Relaxed structures from a DFT study of these cases:
- a 2-atom Rh cluster on monolayer MoTe2
- a single Rh adatom on monolayer MoTe2
- a 3-atom Rh cluster on monolayer MoTe2
- a 4-atom Rh cluster on monolayer MoTe2
- a 5-atom Rh cluster on monolayer MoTe2
- a 6-atom Rh cluster on monolayer MoTe2

They can include metastable forms and reference structures, such as a clean host or a free molecule. Learned potentials proposed many of the starting structures, and made any amorphous part.

A slab (Mo16Rh4Te32, net moment 2 μB), relaxed in r2SCAN+rVV10:
52
Lattice="14.1584 0 0 7.0792 12.2615 0 0 0 22.1" pbc="T T F"
Te 10.625 4.084 1.946
Te 14.152 4.083 1.95
Te 8.855 7.157 1.938
Te 15.921 7.159 1.941
Te 1.735 1.003 2.016
Te 5.312 1.013 1.959
Te 8.887 1 2.018
Te 3.534 4.095 1.954
Te 7.087 4.093 1.95
Te 12.387 7.149 1.958
Te 5.309 7.202 2.017
Te 10.611 10.212 1.955
Te 14.166 10.21 1.954
Te 12.389 0.982 2.139
Te 7.055 10.236 2.14
Te 17.72 10.233 2.143
Mo 5.312 3.071 3.747
Mo 10.604 6.123 3.746
Mo 14.17 6.124 3.747
Mo 12.388 9.204 3.748
Mo 8.862 3.092 3.754
Mo 12.385 3.137 3.786
Mo 15.919 3.089 3.756
Mo 7.121 6.136 3.752
Mo 17.656 6.139 3.755
Mo 8.908 9.143 3.791
Mo 15.865 9.144 3.797
Mo 10.63 12.244 3.761
Mo 14.148 12.238 3.762
Mo 0.064 0.036 3.912
Mo 10.56 0.032 3.914
Mo 5.31 9.14 3.911
Te 5.311 1.026 5.543
Te 3.541 4.091 5.54
Te 7.081 4.091 5.54
Te 12.386 7.148 5.525
Te 1.936 1.123 5.624
Te 8.687 1.123 5.617
Te 10.6 4.123 5.571
Te 14.176 4.121 5.569
Te 5.311 6.984 5.581
Te 8.876 7.111 5.58
Te 15.898 7.11 5.583
Te 10.659 10.213 5.568
Te 14.113 10.211 5.574
Te 12.389 1.2 5.686
Te 7.247 10.127 5.696
Te 17.526 10.124 5.705
Rh 0.054 0.032 6.904
Rh 10.563 0.035 6.906
Rh 5.311 9.13 6.919
Rh 19.464 11.195 8.137

A slab (Mo16Rh4Te32), relaxed in PBEsol:
52
Lattice="13.9651 0 0 6.9826 12.0942 0 0 0 21.7983" pbc="T T F"
Te 1.738 1.023 1.884
Te 8.736 1.023 1.883
Te 12.22 1.008 1.894
Te 10.464 4.018 1.884
Te 13.975 4.017 1.884
Te 12.219 7.043 1.882
Te 6.966 10.077 1.884
Te 10.463 10.084 1.882
Te 13.975 10.084 1.881
Te 17.473 10.077 1.883
Te 5.237 1.064 1.96
Te 8.679 7.026 1.96
Te 15.76 7.027 1.96
Te 3.526 4.051 2.091
Te 6.948 4.052 2.092
Te 5.237 7.015 2.092
Mo 3.451 0.003 3.695
Mo 7.023 0.002 3.695
Mo 8.79 2.987 3.747
Mo 12.22 3.032 3.693
Mo 15.649 2.988 3.748
Mo 10.49 6.012 3.696
Mo 13.947 6.011 3.695
Mo 8.706 9.102 3.696
Mo 12.22 9.071 3.683
Mo 15.733 9.104 3.695
Mo 19.202 9.142 3.747
Mo 6.99 12.09 3.693
Mo 17.448 12.09 3.693
Mo 5.236 2.967 3.875
Mo 7.034 6.077 3.876
Mo 17.407 6.075 3.875
Te 5.237 0.807 5.534
Te 1.72 0.969 5.533
Te 8.754 0.969 5.533
Te 12.219 1.008 5.481
Te 10.52 4.029 5.533
Te 13.918 4.029 5.533
Te 12.22 7.055 5.489
Te 8.905 7.157 5.541
Te 15.537 7.155 5.534
Te 7.004 10.12 5.533
Te 10.474 10.079 5.489
Te 13.965 10.079 5.489
Te 17.435 10.12 5.533
Te 3.316 3.93 5.694
Te 7.156 3.931 5.69
Te 5.237 7.255 5.69
Rh 5.237 2.905 6.891
Rh 7.084 6.105 6.889
Rh 17.354 6.106 6.891
Rh 5.236 5.038 7.995

A slab (Mo16Rh4Te32), relaxed in rev-vdW-DF2:
52
Lattice="14.1524 0 0 7.0762 12.2564 0 0 0 22.0907" pbc="T T F"
Te 1.763 1.034 1.929
Te 8.852 1.034 1.928
Te 12.384 1.021 1.941
Te 10.607 4.074 1.929
Te 14.16 4.073 1.929
Te 12.383 7.138 1.928
Te 7.062 10.213 1.929
Te 10.604 10.219 1.928
Te 14.162 10.219 1.927
Te 17.705 10.213 1.928
Te 5.306 1.075 2.003
Te 8.799 7.123 2.003
Te 15.967 7.123 2.003
Te 3.57 4.104 2.132
Te 7.045 4.104 2.133
Te 5.308 7.113 2.133
Mo 3.499 0.002 3.747
Mo 7.115 0.001 3.746
Mo 12.383 3.074 3.746
Mo 10.631 6.095 3.748
Mo 14.134 6.094 3.747
Mo 8.825 9.223 3.747
Mo 12.384 9.193 3.735
Mo 15.942 9.225 3.747
Mo 7.085 12.252 3.746
Mo 17.682 12.251 3.745
Mo 8.908 3.027 3.795
Mo 15.859 3.028 3.796
Mo 19.459 9.265 3.795
Mo 5.306 3.009 3.922
Mo 7.125 6.157 3.923
Mo 17.643 6.155 3.922
Te 12.383 1.021 5.539
Te 12.383 7.15 5.547
Te 10.615 10.213 5.547
Te 14.153 10.214 5.547
Te 5.308 0.832 5.59
Te 1.744 0.984 5.59
Te 8.87 0.984 5.589
Te 10.658 4.083 5.589
Te 14.107 4.082 5.589
Te 9.012 7.246 5.596
Te 15.757 7.245 5.59
Te 7.096 10.253 5.589
Te 17.671 10.254 5.589
Te 3.366 3.986 5.75
Te 7.247 3.986 5.747
Te 5.307 7.347 5.747
Rh 5.307 2.956 6.964
Rh 7.168 6.181 6.963
Rh 17.597 6.182 6.964
Rh 5.306 5.106 8.085

A slab (Mo16Rh4Te32, net moment 2 μB), relaxed in PBEsol:
52
Lattice="13.9651 0 0 6.9826 12.0942 0 0 0 21.7983" pbc="T T F"
Te 5.237 0.999 1.899
Te 3.484 4.037 1.896
Te 6.99 4.037 1.895
Te 10.482 4.031 1.881
Te 13.957 4.03 1.881
Te 8.733 7.063 1.88
Te 12.219 7.054 1.892
Te 15.706 7.063 1.88
Te 10.469 10.072 1.883
Te 13.97 10.071 1.882
Te 1.706 0.985 1.955
Te 8.768 0.984 1.955
Te 5.237 7.102 1.958
Te 12.22 0.97 2.088
Te 6.953 10.097 2.089
Te 17.486 10.096 2.089
Mo 5.237 3.027 3.698
Mo 8.749 3.049 3.703
Mo 15.69 3.048 3.703
Mo 12.219 3.106 3.735
Mo 10.462 6.04 3.691
Mo 13.977 6.04 3.691
Mo 7.019 6.054 3.703
Mo 17.42 6.055 3.704
Mo 8.799 9.027 3.738
Mo 15.639 9.027 3.739
Mo 12.219 9.083 3.691
Mo 10.483 12.063 3.705
Mo 13.956 12.062 3.705
Mo 0.067 0.038 3.868
Mo 10.407 0.037 3.869
Mo 5.237 8.998 3.868
Te 5.237 1.007 5.498
Te 3.488 4.034 5.499
Te 6.986 4.034 5.499
Te 10.455 4.073 5.532
Te 13.984 4.073 5.531
Te 8.758 7.015 5.534
Te 15.68 7.015 5.535
Te 12.219 7.054 5.478
Te 10.522 10.073 5.533
Te 13.917 10.072 5.533
Te 1.919 1.11 5.573
Te 8.555 1.11 5.572
Te 12.22 1.203 5.639
Te 5.237 6.857 5.565
Te 7.155 9.98 5.646
Te 17.284 9.979 5.647
Rh 0.061 0.037 6.872
Rh 10.413 0.037 6.872
Rh 5.237 8.997 6.873
Rh 19.201 11.081 8.114

A slab (Mo16Rh4Te32), relaxed in rev-vdW-DF2:
52
Lattice="14.1524 0 0 7.0762 12.2564 0 0 0 22.0907" pbc="T T F"
Te 5.307 1.011 1.93
Te 3.529 4.092 1.929
Te 7.086 4.091 1.929
Te 10.629 4.085 1.927
Te 14.138 4.085 1.927
Te 12.383 7.149 1.941
Te 8.853 7.162 1.927
Te 15.914 7.163 1.927
Te 10.607 10.201 1.928
Te 14.16 10.201 1.927
Te 1.724 0.995 2.002
Te 8.89 0.995 2.003
Te 5.307 7.202 2.004
Te 12.384 0.985 2.134
Te 7.046 10.232 2.133
Te 17.721 10.232 2.133
Mo 5.307 3.066 3.736
Mo 8.868 3.096 3.747
Mo 15.899 3.096 3.747
Mo 7.117 6.132 3.748
Mo 10.604 6.122 3.745
Mo 14.163 6.122 3.745
Mo 17.65 6.132 3.748
Mo 12.383 9.204 3.745
Mo 10.631 12.221 3.748
Mo 14.136 12.22 3.748
Mo 12.383 3.139 3.795
Mo 8.91 9.154 3.795
Mo 15.856 9.154 3.795
Mo 0.05 0.028 3.921
Mo 10.565 0.028 3.921
Mo 5.307 9.137 3.921
Te 5.307 1.021 5.546
Te 3.537 4.086 5.547
Te 7.077 4.086 5.547
Te 12.383 7.149 5.537
Te 1.934 1.117 5.593
Te 8.681 1.116 5.593
Te 10.595 4.126 5.59
Te 14.172 4.126 5.59
Te 5.307 6.961 5.591
Te 8.872 7.112 5.591
Te 15.894 7.112 5.591
Te 10.66 10.21 5.59
Te 14.106 10.21 5.59
Te 12.384 1.219 5.746
Te 7.248 10.115 5.746
Te 17.519 10.115 5.746
Rh 0.092 0.053 6.963
Rh 10.523 0.053 6.963
Rh 5.307 9.087 6.962
Rh 19.46 11.236 8.083

A slab (Mo16Rh5Te32, net moment 3 μB), relaxed in r2SCAN+rVV10:
53
Lattice="14.1584 0 0 7.0792 12.2615 0 0 0 22.1" pbc="T T F"
Te 14.174 4.053 1.945
Te 14.216 10.251 1.902
Te 1.774 1.014 1.997
Te 5.303 1.031 1.998
Te 8.84 1.044 1.996
Te 12.378 1.034 1.965
Te 3.536 4.075 1.983
Te 7.068 4.11 2.002
Te 5.327 7.145 1.984
Te 12.379 7.08 1.989
Te 15.942 7.159 1.976
Te 7.066 10.213 1.999
Te 17.709 10.226 1.98
Te 10.608 4.138 2.076
Te 8.857 7.141 2.095
Te 10.602 10.198 2.07
Mo 14.186 6.064 3.747
Mo 12.562 9.146 3.702
Mo 10.621 0.01 3.777
Mo 14.135 0.018 3.776
Mo 3.542 0.074 3.798
Mo 5.306 3.079 3.79
Mo 8.793 3.069 3.811
Mo 12.436 3.058 3.778
Mo 15.924 3.071 3.785
Mo 3.558 6.123 3.768
Mo 7.044 6.125 3.836
Mo 8.736 9.171 3.839
Mo 15.922 9.233 3.761
Mo 19.444 9.171 3.789
Mo 14.151 12.238 3.78
Mo 10.64 6.175 3.895
Te 10.743 10.114 5.346
Te 15.954 7.151 5.534
Te 1.699 1.048 5.624
Te 8.841 1.004 5.577
Te 12.368 1.036 5.582
Te 10.626 3.993 5.587
Te 3.527 4.087 5.577
Te 7.049 4.082 5.619
Te 14.169 4.085 5.592
Te 5.258 7.152 5.608
Te 12.599 7.211 5.615
Te 14.165 10.239 5.608
Te 17.674 10.225 5.569
Te 6.939 10.306 5.61
Te 5.395 1.077 5.655
Te 8.685 7.125 5.821
Rh 10.74 6.174 6.883
Rh 8.936 9.436 6.883
Rh 10.654 12.02 6.86
Rh 11.138 8.551 7.595
Rh 12.488 10.534 7.74

A slab (Mo16Rh5Te32, net moment 3 μB), relaxed in r2SCAN+rVV10:
53
Lattice="14.1584 0 0 7.0792 12.2615 0 0 0 22.1" pbc="T T F"
Te 1.787 0.989 1.946
Te 15.985 7.184 1.901
Te 5.309 1.01 1.982
Te 8.835 1.045 2.004
Te 14.146 4.015 1.99
Te 3.558 4.09 1.974
Te 7.097 4.078 1.984
Te 8.837 7.146 2.002
Te 5.32 7.159 1.974
Te 7.069 10.229 1.963
Te 10.623 10.21 1.998
Te 14.15 10.227 2.001
Te 17.687 10.241 1.995
Te 12.377 1.075 2.081
Te 10.626 4.077 2.097
Te 12.371 7.131 2.074
Mo 1.796 3.002 3.746
Mo 14.332 6.08 3.703
Mo 3.536 0.007 3.783
Mo 7.074 0.014 3.793
Mo 10.562 0.003 3.812
Mo 5.33 3.057 3.768
Mo 8.813 3.061 3.839
Mo 7.052 6.105 3.785
Mo 10.508 6.104 3.844
Mo 17.693 6.167 3.756
Mo 8.823 9.213 3.775
Mo 15.922 9.171 3.779
Mo 19.47 9.206 3.773
Mo 12.391 9.267 3.802
Mo 7.129 12.253 3.777
Mo 12.409 3.115 3.9
Te 12.513 7.044 5.353
Te 3.566 4.087 5.53
Te 12.396 0.929 5.585
Te 1.781 1.022 5.589
Te 5.298 1.023 5.578
Te 8.819 1.016 5.622
Te 7.027 4.089 5.608
Te 14.368 4.147 5.616
Te 5.284 7.159 5.566
Te 8.702 7.241 5.613
Te 15.942 7.173 5.604
Te 7.058 10.231 5.578
Te 10.551 10.245 5.618
Te 17.691 10.198 5.576
Te 14.241 10.27 5.654
Te 10.45 4.059 5.825
Rh 12.505 3.109 6.88
Rh 10.693 6.369 6.884
Rh 12.414 8.956 6.867
Rh 12.911 5.5 7.58
Rh 14.264 7.477 7.724

A slab (Mo16Rh5Te32, net moment 5 μB), relaxed in r2SCAN+rVV10:
53
Lattice="14.1584 0 0 7.0792 12.2615 0 0 0 22.1" pbc="T T F"
Te 1.77 1.013 2.03
Te 5.289 1.019 2.009
Te 8.849 1.048 2.02
Te 12.409 1.019 2.008
Te 3.538 4.072 2.011
Te 7.053 4.055 1.992
Te 10.645 4.055 1.993
Te 14.16 4.072 2.012
Te 5.271 7.168 1.958
Te 12.427 7.168 1.958
Te 15.928 7.163 1.953
Te 7.071 10.241 1.966
Te 10.627 10.241 1.966
Te 14.153 10.239 2.002
Te 17.704 10.239 2.002
Te 8.849 7.117 2.064
Mo 7.066 0.022 3.8
Mo 10.633 0.022 3.8
Mo 5.306 3.048 3.813
Mo 12.391 3.046 3.813
Mo 1.77 3.064 3.813
Mo 8.849 3.11 3.816
Mo 6.889 6.045 3.77
Mo 10.809 6.045 3.77
Mo 14.184 6.149 3.768
Mo 17.672 6.148 3.768
Mo 5.339 9.202 3.784
Mo 12.359 9.203 3.784
Mo 15.928 9.185 3.777
Mo 8.85 9.336 3.757
Mo 7.077 12.236 3.815
Mo 10.621 12.235 3.815
Te 8.849 7.1 5.171
Te 1.77 1.015 5.602
Te 5.294 1.009 5.61
Te 8.849 1.026 5.585
Te 12.404 1.008 5.611
Te 3.537 4.108 5.588
Te 14.161 4.108 5.587
Te 5.151 7.237 5.64
Te 12.547 7.237 5.64
Te 15.928 7.156 5.579
Te 14.168 10.232 5.566
Te 17.689 10.232 5.566
Te 7.073 4.008 5.707
Te 10.625 4.008 5.706
Te 7.052 10.208 5.676
Te 10.647 10.208 5.677
Rh 7.168 6.305 6.82
Rh 10.53 6.304 6.82
Rh 8.849 8.727 6.994
Rh 8.849 4.543 7.822
Rh 8.849 6.809 8.729

A slab (Mo16Rh5Te32, net moment 3 μB), relaxed in r2SCAN+rVV10:
53
Lattice="14.1584 0 0 7.0792 12.2615 0 0 0 22.1" pbc="T T F"
Te 12.392 7.105 1.944
Te 14.201 10.238 1.944
Te 1.774 1.022 2.049
Te 5.291 1.03 2.001
Te 8.859 1.026 1.978
Te 12.397 1.017 1.991
Te 3.527 4.099 1.992
Te 7.072 4.092 1.979
Te 10.62 4.075 1.978
Te 14.168 4.082 1.995
Te 5.293 7.158 1.992
Te 8.832 7.164 2.001
Te 15.928 7.153 2.005
Te 7.082 10.215 2.048
Te 17.708 10.213 1.995
Te 10.59 10.235 2.086
Mo 12.481 9.142 3.71
Mo 7.086 0.008 3.769
Mo 10.623 0 3.785
Mo 14.131 0.015 3.83
Mo 3.565 0.077 3.844
Mo 5.297 3.087 3.778
Mo 8.846 3.067 3.777
Mo 12.391 3.062 3.784
Mo 15.937 3.091 3.808
Mo 3.542 6.13 3.802
Mo 7.054 6.131 3.777
Mo 10.615 6.12 3.768
Mo 14.148 6.124 3.786
Mo 8.795 9.136 3.843
Mo 15.929 9.208 3.786
Mo 19.451 9.175 3.808
Te 10.765 10.136 5.479
Te 8.858 1.025 5.57
Te 12.347 1.045 5.601
Te 1.701 1.073 5.637
Te 3.547 4.094 5.602
Te 7.074 4.09 5.568
Te 10.62 4.078 5.57
Te 14.148 4.101 5.588
Te 5.308 7.143 5.602
Te 12.36 7.145 5.571
Te 15.921 7.157 5.58
Te 14.152 10.246 5.57
Te 17.682 10.22 5.588
Te 7.001 10.252 5.638
Te 5.439 1.111 5.659
Te 8.838 6.996 5.657
Rh 8.964 9.21 6.888
Rh 10.662 12.157 6.892
Rh 11.305 8.372 7.593
Rh 12.548 10.533 7.582
Rh 10.262 10.42 8.713

A slab (Mo16Rh5Te32, net moment 3 μB), relaxed in PBEsol:
53
Lattice="13.9651 0 0 6.9826 12.0942 0 0 0 21.7983" pbc="T T F"
Te 15.772 7.088 1.821
Te 1.767 0.974 1.878
Te 5.236 0.992 1.914
Te 8.708 1.034 1.94
Te 3.512 4.033 1.909
Te 7.005 4.022 1.918
Te 13.949 3.955 1.928
Te 8.722 7.049 1.937
Te 5.255 7.059 1.908
Te 6.966 10.091 1.889
Te 10.48 10.065 1.936
Te 13.947 10.083 1.948
Te 17.438 10.1 1.932
Te 12.203 1.071 2.03
Te 10.485 4.032 2.049
Te 12.21 7.031 2.046
Mo 3.491 0.006 3.728
Mo 6.972 0.016 3.742
Mo 1.771 2.959 3.688
Mo 5.263 3.01 3.71
Mo 6.964 6.019 3.732
Mo 14.177 5.985 3.652
Mo 17.449 6.088 3.692
Mo 15.7 9.031 3.726
Mo 8.693 9.088 3.714
Mo 19.203 9.081 3.713
Mo 7.036 12.083 3.716
Mo 10.405 0.003 3.757
Mo 8.692 3.018 3.789
Mo 10.35 6.033 3.81
Mo 12.211 9.149 3.769
Mo 12.245 3.082 3.864
Te 12.381 6.922 5.305
Te 12.224 0.894 5.538
Te 1.755 1.01 5.542
Te 5.222 1.009 5.538
Te 3.523 4.034 5.476
Te 5.208 7.059 5.515
Te 6.953 10.093 5.531
Te 17.447 10.056 5.527
Te 8.694 1.003 5.583
Te 6.927 4.033 5.566
Te 14.198 4.092 5.59
Te 15.738 7.077 5.586
Te 8.553 7.164 5.585
Te 10.377 10.113 5.58
Te 14.052 10.13 5.607
Te 10.303 4.018 5.774
Rh 12.335 3.047 6.841
Rh 10.547 6.329 6.842
Rh 12.216 8.832 6.814
Rh 12.764 5.433 7.514
Rh 14.107 7.399 7.656

A slab (Mo16Rh5Te32, net moment 3 μB), relaxed in rev-vdW-DF2:
53
Lattice="14.1524 0 0 7.0762 12.2564 0 0 0 22.0907" pbc="T T F"
Te 1.787 0.987 1.923
Te 15.978 7.181 1.872
Te 7.065 10.225 1.941
Te 5.306 1.01 1.958
Te 8.83 1.046 1.983
Te 14.139 4.013 1.976
Te 3.557 4.09 1.953
Te 7.096 4.077 1.963
Te 8.837 7.144 1.984
Te 5.32 7.155 1.954
Te 10.62 10.202 1.98
Te 14.141 10.222 1.989
Te 17.676 10.235 1.975
Te 12.369 1.079 2.069
Te 10.623 4.081 2.094
Te 12.371 7.126 2.078
Mo 1.798 2.998 3.738
Mo 14.349 6.074 3.705
Mo 17.682 6.168 3.747
Mo 3.537 0.008 3.777
Mo 7.068 0.019 3.789
Mo 10.552 0.001 3.807
Mo 5.33 3.054 3.762
Mo 8.806 3.057 3.838
Mo 7.051 6.101 3.782
Mo 8.818 9.209 3.77
Mo 15.914 9.159 3.777
Mo 19.461 9.202 3.767
Mo 12.379 9.269 3.812
Mo 7.127 12.248 3.77
Mo 12.406 3.115 3.913
Mo 10.493 6.111 3.857
Te 12.528 7.028 5.365
Te 3.567 4.088 5.537
Te 12.389 0.913 5.599
Te 1.781 1.023 5.6
Te 5.293 1.024 5.591
Te 8.814 1.015 5.637
Te 7.021 4.088 5.621
Te 14.374 4.143 5.636
Te 5.277 7.155 5.576
Te 8.681 7.247 5.633
Te 15.938 7.174 5.638
Te 7.051 10.227 5.589
Te 10.538 10.246 5.632
Te 17.683 10.192 5.588
Te 14.24 10.271 5.66
Te 10.444 4.061 5.837
Rh 12.501 3.095 6.922
Rh 10.689 6.388 6.919
Rh 12.406 8.952 6.898
Rh 12.918 5.498 7.606
Rh 14.276 7.481 7.774

A slab (Mo16Rh5Te32, net moment 4.5 μB), relaxed in PBEsol:
53
Lattice="13.9651 0 0 6.9826 12.0942 0 0 0 21.7983" pbc="T T F"
Te 5.215 1.013 1.948
Te 12.242 1.013 1.947
Te 3.488 4.012 1.946
Te 6.959 4.003 1.92
Te 10.497 4.003 1.921
Te 13.968 4.012 1.947
Te 5.2 7.068 1.89
Te 12.256 7.069 1.89
Te 15.711 7.056 1.897
Te 6.971 10.102 1.893
Te 10.486 10.102 1.892
Te 13.957 10.097 1.943
Te 17.465 10.097 1.943
Te 1.746 1.002 1.966
Te 8.728 1.038 1.957
Te 8.728 7.022 2.029
Mo 6.966 0.026 3.744
Mo 10.49 0.026 3.744
Mo 6.762 5.944 3.725
Mo 10.695 5.944 3.724
Mo 13.98 6.057 3.716
Mo 17.441 6.056 3.716
Mo 5.279 9.069 3.73
Mo 12.178 9.07 3.73
Mo 15.711 9.054 3.724
Mo 8.729 9.252 3.705
Mo 1.746 3.023 3.762
Mo 5.239 3.021 3.761
Mo 12.217 3.02 3.761
Mo 8.728 3.083 3.76
Mo 6.981 12.062 3.759
Mo 10.476 12.061 3.759
Te 8.728 7.01 5.067
Te 8.728 1.012 5.537
Te 15.711 7.049 5.532
Te 13.973 10.092 5.518
Te 17.449 10.092 5.518
Te 1.746 0.997 5.556
Te 5.217 1 5.561
Te 12.239 1 5.561
Te 3.491 4.05 5.551
Te 13.965 4.05 5.551
Te 5.07 7.144 5.617
Te 12.386 7.144 5.617
Te 6.992 3.931 5.696
Te 10.464 3.932 5.695
Te 6.941 10.077 5.651
Te 10.516 10.077 5.652
Rh 7.097 6.232 6.77
Rh 10.359 6.232 6.77
Rh 8.728 8.619 6.909
Rh 8.728 4.443 7.764
Rh 8.728 6.714 8.685

A slab (Mo16Rh5Te32, net moment 4.9 μB), relaxed in rev-vdW-DF2:
53
Lattice="14.1524 0 0 7.0762 12.2564 0 0 0 22.0907" pbc="T T F"
Te 5.271 7.163 1.939
Te 12.419 7.163 1.939
Te 15.922 7.155 1.94
Te 7.066 10.237 1.941
Te 10.625 10.237 1.941
Te 1.769 1.016 2.009
Te 5.287 1.022 1.989
Te 8.845 1.048 2.002
Te 12.403 1.022 1.988
Te 3.536 4.071 1.993
Te 7.052 4.057 1.969
Te 10.639 4.056 1.969
Te 14.155 4.071 1.994
Te 14.145 10.231 1.988
Te 17.698 10.231 1.988
Te 8.845 7.117 2.058
Mo 7.06 0.023 3.795
Mo 10.631 0.023 3.795
Mo 1.769 3.063 3.811
Mo 5.308 3.052 3.809
Mo 8.845 3.118 3.81
Mo 12.383 3.052 3.809
Mo 6.869 6.032 3.775
Mo 10.822 6.032 3.775
Mo 14.172 6.144 3.769
Mo 17.671 6.144 3.769
Mo 5.347 9.193 3.782
Mo 12.343 9.193 3.782
Mo 15.922 9.177 3.777
Mo 8.846 9.36 3.755
Mo 7.074 12.228 3.808
Mo 10.616 12.228 3.809
Te 8.845 7.106 5.146
Te 1.769 1.013 5.613
Te 5.289 1.011 5.62
Te 8.845 1.024 5.594
Te 12.401 1.01 5.62
Te 3.539 4.104 5.604
Te 14.152 4.104 5.603
Te 15.922 7.148 5.593
Te 14.16 10.228 5.577
Te 17.684 10.228 5.577
Te 7.08 3.992 5.738
Te 10.61 3.992 5.737
Te 5.148 7.235 5.67
Te 12.542 7.235 5.67
Te 7.042 10.211 5.701
Te 10.649 10.211 5.701
Rh 7.19 6.308 6.847
Rh 10.501 6.308 6.847
Rh 8.845 8.728 7.005
Rh 8.845 4.531 7.881
Rh 8.845 6.818 8.782

A slab (Mo16Rh6Te32, net moment 2 μB), relaxed in r2SCAN+rVV10:
54
Lattice="14.1584 0 0 7.0792 12.2615 0 0 0 22.1" pbc="T T F"
Te 14.146 4.067 1.927
Te 7.126 10.239 1.919
Te 1.792 0.989 1.958
Te 12.395 1.024 1.954
Te 8.822 1.057 1.989
Te 3.578 3.995 1.996
Te 10.586 4.1 1.985
Te 8.819 7.135 2.03
Te 5.325 7.163 2.025
Te 12.334 7.168 1.97
Te 15.881 7.185 1.982
Te 10.658 10.208 2.009
Te 17.663 10.256 1.975
Te 5.347 1.027 2.077
Te 7.051 4.091 2.114
Te 14.201 10.211 2.069
Mo 15.894 3.016 3.747
Mo 12.383 3.071 3.74
Mo 14.071 6.099 3.733
Mo 17.63 6.07 3.707
Mo 19.498 9.321 3.722
Mo 10.597 0.062 3.753
Mo 8.877 3.057 3.83
Mo 10.616 6.12 3.806
Mo 8.838 9.217 3.777
Mo 12.411 9.16 3.824
Mo 15.983 9.209 3.834
Mo 7.098 12.249 3.755
Mo 10.605 12.25 3.802
Mo 14.235 12.26 3.843
Mo 5.303 3.041 3.903
Mo 7.094 6.143 3.863
Te 5.121 7.274 5.426
Te 12.408 1.045 5.532
Te 14.12 4.059 5.541
Te 15.865 7.002 5.485
Te 5.317 0.905 5.626
Te 1.752 1.012 5.577
Te 8.897 1.023 5.635
Te 3.386 4.11 5.595
Te 10.661 4.082 5.595
Te 12.392 7.122 5.603
Te 8.905 7.226 5.634
Te 7.096 10.233 5.574
Te 10.617 10.203 5.585
Te 17.848 10.363 5.62
Te 14.166 10.201 5.708
Te 7.215 4.073 5.761
Rh 5.238 3.098 6.93
Rh 6.854 6.308 6.884
Rh 16.174 9.013 6.857
Rh 4.549 5.402 7.619
Rh 18.54 7.967 7.69
Rh 16.534 6.483 7.875

A slab (Mo16Rh6Te32, net moment 2 μB), relaxed in r2SCAN+rVV10:
54
Lattice="14.1584 0 0 7.0792 12.2615 0 0 0 22.1" pbc="T T F"
Te 8.83 1.019 1.925
Te 3.57 4.105 1.92
Te 10.587 4.11 1.868
Te 8.86 7.159 1.901
Te 12.407 7.16 1.941
Te 7.083 10.179 1.868
Te 10.634 10.231 1.941
Te 17.686 10.203 1.925
Te 5.281 1.016 1.985
Te 7.087 4.072 1.968
Te 15.909 7.131 1.985
Te 5.3 7.166 1.968
Te 14.154 10.215 1.984
Te 1.783 1.059 2.11
Te 14.197 4.08 2.11
Te 12.396 1.026 2.254
Mo 8.89 3.034 3.749
Mo 7.11 6.149 3.724
Mo 10.618 6.148 3.71
Mo 8.863 9.187 3.71
Mo 19.461 9.248 3.749
Mo 7.083 0.026 3.759
Mo 5.291 3.092 3.766
Mo 12.22 3.334 3.821
Mo 3.554 6.101 3.766
Mo 14.119 6.176 3.802
Mo 12.36 9.18 3.759
Mo 15.953 9.187 3.759
Mo 7.228 11.982 3.821
Mo 17.5 12.147 3.79
Mo 10.639 12.205 3.803
Mo 1.998 3.197 3.892
Rh 13.961 1.93 4.683
Te 7.093 4.102 5.511
Te 5.329 7.157 5.511
Te 8.867 7.163 5.509
Te 14.144 10.21 5.53
Te 5.335 1.025 5.552
Te 8.76 1.06 5.633
Te 12.339 7.164 5.571
Te 15.944 7.173 5.552
Te 17.686 10.122 5.633
Te 10.604 10.17 5.571
Te 3.701 4.181 5.683
Te 10.422 4.24 5.678
Te 7.113 9.972 5.678
Te 11.924 0.754 5.814
Te 2.052 1.072 5.828
Te 14.342 4.306 5.828
Rh 12.32 2.988 6.749
Rh 21.136 12.241 6.749
Rh 10.395 1.339 7.718
Rh 18.746 11.398 7.718
Rh 12.81 1.265 8.607

A slab (Mo16Rh6Te32, net moment 4 μB), relaxed in r2SCAN+rVV10:
54
Lattice="14.1584 0 0 7.0792 12.2615 0 0 0 22.1" pbc="T T F"
Te 1.772 1.03 1.974
Te 5.309 1.026 1.965
Te 8.852 1.041 1.964
Te 12.399 1.039 1.966
Te 3.53 4.083 1.971
Te 7.058 4.094 1.966
Te 14.175 4.096 1.968
Te 5.301 7.146 1.971
Te 15.918 7.147 1.987
Te 7.065 10.219 1.958
Te 14.18 10.222 1.959
Te 17.703 10.216 1.968
Te 10.623 4.152 2.069
Te 8.854 7.125 2.073
Te 12.378 7.132 2.077
Te 10.618 10.181 2.104
Mo 0.004 0 3.767
Mo 7.081 0.003 3.761
Mo 10.626 0.011 3.758
Mo 3.541 0.116 3.776
Mo 5.297 3.067 3.768
Mo 8.799 3.072 3.775
Mo 12.446 3.068 3.778
Mo 15.932 3.074 3.779
Mo 3.539 6.122 3.771
Mo 7.026 6.1 3.796
Mo 14.186 6.09 3.809
Mo 8.67 9.149 3.821
Mo 5.313 9.182 3.767
Mo 12.565 9.161 3.821
Mo 15.936 9.202 3.769
Mo 10.619 6.164 3.911
Te 10.607 10.167 5.287
Te 17.706 10.223 5.549
Te 8.861 1.025 5.552
Te 12.387 1.022 5.558
Te 1.712 1.058 5.64
Te 5.39 1.066 5.634
Te 10.622 3.941 5.603
Te 3.538 4.081 5.572
Te 7.044 4.068 5.585
Te 14.184 4.068 5.602
Te 5.264 7.154 5.58
Te 15.962 7.158 5.573
Te 6.94 10.313 5.646
Te 14.312 10.325 5.652
Te 8.659 7.085 5.755
Te 12.562 7.124 5.761
Rh 10.62 6.104 6.921
Rh 8.921 9.329 6.902
Rh 12.306 9.395 6.903
Rh 10.654 12.023 6.87
Rh 10.624 8.075 8.349
Rh 10.516 10.37 8.787
